Relaxed crystal structures

La6Ir2Ag (P-31m), relaxed in r2SCAN:
{"group": "P-31m", "cell": {"a": 7.247, "c": 7.114}, "sites": [["La", "6k", 0.3416, 0, 0.2215], ["Ir", "2c", "1/3", "2/3", 0], ["Ag", "1b", 0, 0, 0.5]]}

La6Ir2Cu (P-31m), relaxed in r2SCAN:
{"group": "P-31m", "cell": {"a": 7.179, "c": 6.891}, "sites": [["La", "6k", 0.3362, 0, 0.2309], ["Ir", "2c", "1/3", "2/3", 0], ["Cu", "1b", 0, 0, 0.5]]}

La6Ir2Pt (P-31m), relaxed in PBEsol:
{"group": "P-31m", "cell": {"a": 7.096, "c": 6.698}, "sites": [["La", "6k", 0.3338, 0, 0.2366], ["Ir", "2c", "1/3", "2/3", 0], ["Pt", "1b", 0, 0, 0.5]]}

La6Ir2Cu (P-31m), relaxed in PBEsol:
{"group": "P-31m", "cell": {"a": 7.085, "c": 6.741}, "sites": [["La", "6k", 0.336, 0, 0.2344], ["Ir", "2c", "1/3", "2/3", 0], ["Cu", "1b", 0, 0, 0.5]]}
